Relaxed structures from a DFT study of Ag on W's site at the 1/2⟨111⟩ edge dislocation in W (Im-3m)

They can include metastable forms and reference structures, such as a clean host or a free molecule. Learned potentials proposed many of the starting structures, and made any amorphous part.

The defect in the dipole's cell (AgW608), relaxed in PBEsol with the first 428 atoms held:
609
Lattice="39.8148 0 0 0.4843 31.2347 -2.5757 0 0 7.7272" pbc="T T T"
W 0.711 15.689 -1.291
W 3.355 15.82 -1.294
W 16.659 15.759 -1.286
W 6.01 15.929 -1.294
W 14.012 15.882 -1.284
W 8.679 15.984 -1.291
W 11.351 15.967 -1.287
W 0.592 20.234 -1.29
W 3.272 20.339 -1.292
W 16.762 20.297 -1.286
W 5.967 20.417 -1.292
W 11.377 20.444 -1.288
W 14.076 20.389 -1.286
W 8.672 20.455 -1.29
W 0.388 24.712 -1.285
W 3.152 24.807 -1.289
W 16.925 24.777 -1.291
W 5.909 24.88 -1.291
W 8.663 24.918 -1.29
W 11.415 24.911 -1.289
W 14.168 24.861 -1.289
W 22.781 28.905 -1.29
W 19.92 29.047 -1.291
W 37.164 28.962 -1.287
W 40.011 29.091 -1.287
W 3.028 29.21 -1.289
W 17.08 29.177 -1.29
W 5.849 29.31 -1.29
W 14.257 29.289 -1.29
W 8.653 29.368 -1.291
W 11.45 29.361 -1.29
W 5.374 9.097 -0.057
W 7.901 9.272 -0.063
W 0.574 0.068 -0.001
W 17.627 0.074 -0.002
W 3.426 0.197 -0.001
W 14.772 0.211 -0.003
W 6.273 0.311 -0.003
W 11.928 0.324 0
W 9.102 0.365 -0.002
W 26.237 4.12 -0.001
W 29.012 4.095 0
W 31.789 4.123 0.001
W 23.455 4.192 0
W 34.573 4.195 0
W 20.657 4.295 0.002
W 37.372 4.295 -0.003
W 0.37 4.408 -0.006
W 17.84 4.415 0.005
W 3.21 4.536 -0.01
W 14.991 4.553 0.006
W 6.105 4.687 -0.01
W 12.079 4.715 -0.001
W 9.093 4.819 0
W 23.569 8.638 -0.002
W 26.292 8.576 -0.002
W 29.019 8.553 -0.001
W 31.748 8.574 0.001
W 34.474 8.634 0.002
W 20.855 8.729 0.001
W 37.193 8.722 -0.002
W 18.154 8.838 0.008
W 39.901 8.827 -0.008
W 2.76 8.949 -0.023
W 15.489 8.968 0.026
W 10.375 9.293 0.041
W 18.364 13.384 -0.001
W 39.701 13.363 0
W 2.523 13.502 -0.004
W 15.731 13.528 0.002
W 5.157 13.643 -0.005
W 7.801 13.742 -0.004
W 13.098 13.666 0.002
W 10.452 13.753 0
W 2.43 18.047 -0.005
W 5.097 18.148 -0.005
W 15.82 18.071 0.002
W 7.779 18.21 -0.003
W 10.468 18.217 0
W 13.151 18.166 0.002
W 2.308 22.552 -0.002
W 5.031 22.632 -0.004
W 15.933 22.578 -0.001
W 7.758 22.681 -0.003
W 10.486 22.687 -0.001
W 13.212 22.651 0
W 18.875 26.91 -0.005
W 39.164 26.873 0.003
W 2.158 26.983 0
W 16.072 27.02 -0.002
W 4.952 27.076 -0.002
W 7.733 27.134 -0.003
W 10.508 27.145 -0.002
W 13.285 27.104 -0.001
W 27.611 30.897 -0.001
W 30.434 30.887 0.001
W 24.773 30.992 0
W 33.269 30.965 0
W 21.919 31.124 0
W 36.119 31.087 -0.002
W 38.972 31.217 -0.001
W 12.895 9.13 0.063
W 7.845 6.914 1.249
W 25.276 1.925 1.288
W 28.078 1.872 1.288
W 30.875 1.887 1.288
W 22.458 2.027 1.288
W 33.685 1.962 1.288
W 36.509 2.071 1.286
W 19.623 2.152 1.289
W 39.346 2.193 1.285
W 2.385 2.325 1.284
W 16.77 2.29 1.288
W 13.895 2.44 1.286
W 5.261 2.468 1.286
W 8.141 2.579 1.282
W 11.014 2.568 1.288
W 28.098 6.325 1.287
W 30.85 6.332 1.288
W 22.591 6.436 1.289
W 25.346 6.362 1.287
W 33.605 6.383 1.288
W 19.829 6.534 1.292
W 36.365 6.465 1.286
W 17.058 6.646 1.3
W 39.13 6.564 1.281
W 2.091 6.674 1.271
W 4.908 6.789 1.259
W 14.248 6.765 1.31
W 11.331 6.902 1.325
W 36.219 10.936 1.29
W 20.054 11.022 1.287
W 38.894 11.047 1.287
W 17.401 11.149 1.293
W 1.731 11.175 1.279
W 4.355 11.326 1.27
W 14.775 11.3 1.302
W 6.958 11.479 1.267
W 9.565 11.543 1.288
W 12.173 11.461 1.306
W 1.592 15.734 1.284
W 17.539 15.714 1.289
W 14.896 15.844 1.292
W 4.239 15.86 1.281
W 12.24 15.945 1.29
W 6.899 15.955 1.283
W 9.57 15.986 1.287
W 1.483 20.271 1.284
W 17.653 20.261 1.288
W 4.169 20.369 1.283
W 6.868 20.435 1.285
W 12.278 20.431 1.289
W 14.973 20.361 1.29
W 9.574 20.457 1.287
W 1.309 24.746 1.289
W 17.845 24.745 1.283
W 4.072 24.835 1.286
W 15.086 24.836 1.286
W 6.828 24.898 1.285
W 9.58 24.921 1.286
W 12.332 24.899 1.287
W 35.253 28.87 1.289
W 20.871 29.001 1.285
W 38.115 29.006 1.289
W 1.141 29.131 1.288
W 18.025 29.135 1.285
W 3.97 29.246 1.286
W 6.786 29.336 1.285
W 12.383 29.343 1.285
W 15.196 29.255 1.286
W 9.586 29.374 1.285
W 3.644 8.994 2.544
W 6.228 9.16 2.504
W 8.746 9.3 2.54
W 18.579 0.028 2.575
W 1.525 0.112 2.575
W 4.377 0.238 2.574
W 15.724 0.166 2.573
W 7.218 0.338 2.571
W 12.874 0.291 2.574
W 10.042 0.362 2.574
W 27.163 4.106 2.575
W 29.937 4.099 2.576
W 32.716 4.143 2.576
W 24.384 4.164 2.575
W 35.505 4.226 2.575
W 21.591 4.258 2.577
W 38.308 4.331 2.572
W 1.313 4.449 2.568
W 18.781 4.373 2.579
W 15.946 4.505 2.583
W 4.167 4.583 2.566
W 7.089 4.737 2.574
W 13.058 4.661 2.581
W 10.076 4.81 2.566
W 24.476 8.614 2.573
W 27.2 8.563 2.574
W 29.928 8.555 2.576
W 32.656 8.59 2.577
W 21.758 8.696 2.575
W 35.381 8.661 2.577
W 19.052 8.8 2.581
W 38.098 8.755 2.572
W 0.982 8.865 2.564
W 16.375 8.921 2.593
W 13.754 9.07 2.625
W 11.222 9.255 2.642
W 19.244 13.339 2.574
W 37.936 13.276 2.577
W 0.766 13.408 2.574
W 16.608 13.479 2.577
W 3.401 13.55 2.571
W 13.976 13.623 2.578
W 6.037 13.683 2.571
W 11.336 13.732 2.577
W 8.685 13.758 2.573
W 0.66 17.966 2.572
W 16.705 18.033 2.577
W 3.317 18.084 2.57
W 14.043 18.138 2.578
W 5.99 18.174 2.571
W 8.675 18.219 2.573
W 11.364 18.205 2.576
W 0.498 22.487 2.577
W 16.838 22.548 2.574
W 3.215 22.581 2.572
W 14.12 22.63 2.576
W 5.939 22.653 2.572
W 8.667 22.688 2.573
W 11.395 22.68 2.575
W 19.814 26.871 2.57
W 40.102 26.911 2.577
W 3.09 27.016 2.574
W 17.005 26.986 2.572
W 5.88 27.1 2.573
W 8.658 27.144 2.573
W 11.433 27.137 2.574
W 14.212 27.08 2.574
W 28.553 30.881 2.576
W 31.377 30.904 2.578
W 25.72 30.953 2.575
W 34.218 31.004 2.575
W 22.871 31.078 2.576
W 37.07 31.13 2.574
W 20.015 31.216 2.575
W 3.022 6.712 3.841
W 5.87 6.835 3.829
W 5.223 11.382 3.842
W 7.826 11.514 3.846
W 26.212 1.9 3.864
W 29.01 1.869 3.864
W 31.81 1.906 3.864
W 23.399 1.989 3.863
W 34.625 1.996 3.863
W 20.57 2.109 3.864
W 37.454 2.111 3.861
W 0.48 2.236 3.86
W 17.724 2.243 3.864
W 3.342 2.372 3.86
W 14.856 2.39 3.862
W 6.223 2.512 3.862
W 11.973 2.532 3.86
W 9.099 2.584 3.859
W 26.263 6.345 3.862
W 29.015 6.322 3.863
W 31.768 6.345 3.864
W 23.51 6.408 3.863
W 34.524 6.407 3.863
W 20.75 6.499 3.866
W 37.286 6.497 3.86
W 0.238 6.599 3.854
W 17.984 6.607 3.872
W 15.193 6.724 3.884
W 8.96 6.919 3.85
W 12.319 6.864 3.899
W 20.943 10.983 3.861
W 37.113 10.971 3.865
W 18.283 11.105 3.866
W 39.78 11.088 3.86
W 2.609 11.222 3.852
W 15.648 11.246 3.874
W 13.041 11.413 3.883
W 10.437 11.53 3.874
W 39.646 15.643 3.862
W 18.419 15.668 3.863
W 2.473 15.778 3.858
W 15.778 15.802 3.867
W 5.124 15.897 3.857
W 13.127 15.916 3.867
W 7.788 15.974 3.86
W 10.46 15.981 3.864
W 2.377 20.306 3.859
W 15.868 20.331 3.865
W 5.068 20.395 3.859
W 7.77 20.447 3.861
W 13.178 20.412 3.865
W 10.476 20.453 3.863
W 18.767 24.71 3.857
W 39.28 24.678 3.868
W 2.231 24.778 3.863
W 16.005 24.808 3.861
W 4.99 24.859 3.861
W 7.746 24.911 3.861
W 10.498 24.919 3.862
W 13.25 24.882 3.862
W 36.209 28.917 3.865
W 21.824 28.954 3.861
W 39.063 29.049 3.864
W 18.971 29.092 3.86
W 2.086 29.171 3.863
W 16.137 29.217 3.861
W 4.91 29.28 3.861
W 13.319 29.319 3.861
W 7.72 29.356 3.861
W 10.518 29.371 3.861
W 16.676 0.12 5.149
W 5.325 0.277 5.149
W 13.822 0.253 5.149
W 8.161 0.356 5.148
W 36.438 4.259 5.149
W 39.246 4.369 5.146
W 2.259 4.491 5.142
W 5.133 4.634 5.141
W 11.078 4.768 5.137
W 25.384 8.593 5.149
W 39.001 8.79 5.146
W 1.873 8.905 5.135
W 4.513 9.043 5.108
W 7.064 9.223 5.073
W 20.125 13.295 5.148
W 1.645 13.455 5.149
W 4.278 13.598 5.146
W 6.918 13.717 5.147
W 1.544 18.008 5.147
W 4.206 18.118 5.146
W 6.884 18.195 5.147
W 17.742 22.515 5.148
W 4.122 22.608 5.147
W 6.848 22.669 5.148
W 20.755 26.829 5.144
W 17.939 26.949 5.147
W 6.806 27.119 5.148
W 9.583 27.148 5.149
W 15.141 27.052 5.149
W 39.438 0.025 5.15
W 2.475 0.155 5.151
W 10.984 0.347 5.151
W 25.311 4.14 5.151
W 28.088 4.098 5.151
W 30.863 4.108 5.152
W 22.524 4.224 5.152
W 33.644 4.167 5.151
W 19.72 4.334 5.154
W 16.896 4.459 5.158
W 14.028 4.606 5.156
W 8.095 4.783 5.159
W 28.11 8.556 5.15
W 30.838 8.562 5.152
W 33.565 8.611 5.153
W 22.663 8.666 5.15
W 36.287 8.69 5.151
W 19.952 8.763 5.154
W 17.263 8.878 5.163
W 14.616 9.017 5.187
W 12.057 9.2 5.225
W 9.556 9.3 5.156
W 38.819 13.319 5.152
W 17.486 13.431 5.151
W 14.854 13.577 5.154
W 12.218 13.703 5.154
W 9.568 13.762 5.15
W 17.589 17.992 5.153
W 14.932 18.106 5.154
W 9.572 18.221 5.15
W 12.259 18.189 5.153
W 1.403 22.52 5.151
W 15.027 22.606 5.151
W 9.577 22.69 5.15
W 12.304 22.668 5.151
W 38.225 26.834 5.155
W 1.223 26.947 5.152
W 4.022 27.047 5.15
W 12.358 27.123 5.15
W 26.667 30.92 5.15
W 29.493 30.878 5.151
W 32.322 30.931 5.152
W 23.822 31.034 5.152
W 35.168 31.045 5.15
W 20.968 31.17 5.151
W 38.021 31.173 5.15
W 27.145 1.883 6.44
W 29.943 1.875 6.44
W 32.746 1.932 6.439
W 24.338 1.955 6.439
W 35.567 2.032 6.438
W 21.515 2.067 6.44
W 18.675 2.197 6.44
W 38.399 2.151 6.436
W 1.431 2.28 6.436
W 15.814 2.339 6.439
W 4.301 2.42 6.437
W 12.933 2.49 6.436
W 7.182 2.55 6.436
W 10.057 2.582 6.439
W 27.181 6.332 6.438
W 29.933 6.325 6.439
W 24.428 6.383 6.439
W 32.686 6.362 6.44
W 35.444 6.435 6.438
W 21.671 6.467 6.441
W 38.208 6.53 6.435
W 1.163 6.636 6.426
W 18.907 6.569 6.446
W 3.961 6.749 6.413
W 6.849 6.882 6.393
W 21.835 10.947 6.436
W 38.005 11.008 6.439
W 0.849 11.131 6.433
W 19.167 11.063 6.44
W 16.523 11.196 6.447
W 3.483 11.273 6.424
W 6.089 11.435 6.417
W 8.694 11.537 6.429
W 16.128 6.685 6.456
W 13.293 6.811 6.466
W 10.273 6.922 6.451
W 13.906 11.357 6.457
W 11.304 11.501 6.455
W 27.314 19.748 -1.353
W 19.299 15.622 -1.289
W 32.515 19.8 -1.253
W 24.697 19.892 -1.306
W 22.077 20.05 -1.302
W 35.118 19.966 -1.272
W 37.751 20.11 -1.281
W 19.431 20.182 -1.291
W 28.279 24.337 -1.3
W 25.295 24.436 -1.319
W 34.631 24.494 -1.261
W 22.466 24.56 -1.308
W 37.431 24.606 -1.276
W 19.689 24.674 -1.297
W 28.535 28.663 -1.29
W 31.411 28.689 -1.287
W 25.659 28.758 -1.288
W 34.291 28.818 -1.287
W 29.922 19.708 -1.249
W 31.725 24.349 -1.245
W 26.553 22.053 -0.083
W 29.024 13.02 -0.001
W 31.714 13.044 0.002
W 23.664 13.14 -0.004
W 26.336 13.054 -0.003
W 34.391 13.123 0.002
W 37.053 13.233 0.003
W 21.007 13.253 -0.004
W 26.382 17.545 -0.006
W 29.031 17.478 0
W 31.682 17.522 0.005
W 34.32 17.64 0.007
W 23.747 17.671 -0.008
W 21.114 17.815 -0.004
W 36.953 17.785 0.003
W 18.473 17.949 0
W 39.594 17.922 -0.002
W 29.06 21.951 -0.019
W 23.988 22.232 -0.043
W 34.091 22.195 0.05
W 36.726 22.336 0.018
W 21.337 22.366 -0.017
W 18.645 22.481 -0.005
W 39.411 22.452 0.004
W 27.5 26.492 0.011
W 30.486 26.457 -0.012
W 24.564 26.642 -0.007
W 33.452 26.601 0.007
W 21.698 26.786 -0.009
W 36.334 26.751 0.008
W 31.546 22.011 0.084
W 28.154 19.728 1.243
W 25.418 10.832 1.284
W 28.12 10.791 1.286
W 30.826 10.794 1.288
W 33.528 10.847 1.291
W 22.728 10.915 1.284
W 25.475 15.337 1.284
W 28.133 15.261 1.283
W 30.813 15.256 1.285
W 33.473 15.344 1.295
W 22.819 15.443 1.28
W 36.125 15.462 1.292
W 20.179 15.577 1.285
W 38.766 15.597 1.288
W 30.761 19.725 1.347
W 25.562 19.837 1.252
W 33.38 19.853 1.308
W 22.954 20.001 1.272
W 35.993 20.017 1.303
W 20.315 20.14 1.281
W 38.633 20.153 1.29
W 29.528 24.341 1.282
W 26.277 24.385 1.25
W 32.715 24.397 1.324
W 23.399 24.523 1.261
W 35.57 24.532 1.309
W 20.611 24.637 1.276
W 38.357 24.643 1.296
W 26.618 28.717 1.29
W 29.495 28.66 1.289
W 32.369 28.727 1.287
W 23.737 28.856 1.286
W 27.387 21.981 2.504
W 24.849 22.189 2.516
W 27.231 13.038 2.572
W 29.92 13.024 2.576
W 24.553 13.108 2.571
W 32.607 13.066 2.578
W 21.891 13.213 2.572
W 35.279 13.157 2.579
W 29.927 17.445 2.557
W 27.278 17.539 2.582
W 24.623 17.621 2.565
W 32.566 17.556 2.584
W 35.198 17.689 2.582
W 21.991 17.768 2.571
W 37.834 17.831 2.577
W 19.354 17.904 2.574
W 29.883 21.977 2.6
W 34.959 22.244 2.612
W 22.224 22.323 2.554
W 19.546 22.445 2.567
W 37.618 22.378 2.587
W 28.506 26.446 2.586
W 31.494 26.498 2.572
W 25.53 26.588 2.568
W 22.647 26.74 2.566
W 34.423 26.656 2.583
W 37.281 26.793 2.582
W 32.384 22.068 2.656
W 26.385 19.796 3.829
W 23.817 19.95 3.842
W 27.255 24.346 3.82
W 24.345 24.481 3.835
W 21.537 24.598 3.848
W 26.317 10.814 3.86
W 29.021 10.786 3.863
W 31.727 10.808 3.865
W 23.623 10.883 3.859
W 34.427 10.873 3.867
W 29.027 15.25 3.862
W 26.356 15.298 3.855
W 31.7 15.282 3.87
W 23.702 15.404 3.856
W 34.359 15.38 3.87
W 21.059 15.532 3.86
W 37.005 15.507 3.867
Ag 29.038 19.663 3.855
W 31.69 19.763 3.897
W 34.258 19.912 3.887
W 21.194 20.097 3.855
W 36.873 20.066 3.873
W 18.544 20.221 3.862
W 39.519 20.194 3.864
W 30.726 24.323 3.886
W 33.68 24.449 3.893
W 36.503 24.569 3.88
W 27.578 28.68 3.863
W 30.453 28.664 3.867
W 24.696 28.807 3.863
W 33.331 28.771 3.864
W 28.128 13.028 5.149
W 25.444 13.078 5.147
W 22.777 13.175 5.147
W 30.787 17.519 5.144
W 25.5 17.583 5.142
W 22.869 17.72 5.144
W 20.233 17.86 5.15
W 28.22 21.984 5.106
W 25.71 22.119 5.08
W 23.111 22.278 5.12
W 20.442 22.406 5.14
W 29.496 26.424 5.149
W 26.506 26.537 5.146
W 23.601 26.693 5.142
W 30.818 13.031 5.153
W 33.5 13.093 5.155
W 36.167 13.194 5.154
W 28.136 17.456 5.17
W 33.444 17.591 5.16
W 36.077 17.737 5.156
W 38.712 17.877 5.152
W 30.705 21.942 5.207
W 33.232 22.149 5.221
W 35.84 22.291 5.176
W 38.512 22.416 5.16
W 32.48 26.548 5.157
W 35.38 26.704 5.159
W 27.218 10.798 6.438
W 29.923 10.789 6.439
W 32.629 10.825 6.442
W 24.519 10.856 6.434
W 35.323 10.903 6.442
W 27.242 15.267 6.441
W 29.921 15.255 6.443
W 32.583 15.317 6.441
W 24.586 15.367 6.431
W 35.243 15.418 6.446
W 21.938 15.487 6.433
W 37.886 15.552 6.441
